Relaxed crystal structures

Cs2IrInH6 (Fm-3m), relaxed in r2SCAN+rVV10:
{"group": "Fm-3m", "cell": {"a": 8.642}, "sites": [["Cs", "8c", 0.25, 0.25, 0.25], ["In", "4a", 0, 0, 0], ["Ir", "4b", 0.5, 0.5, 0.5], ["H", "24e", 0.3036, 0, 0]]}
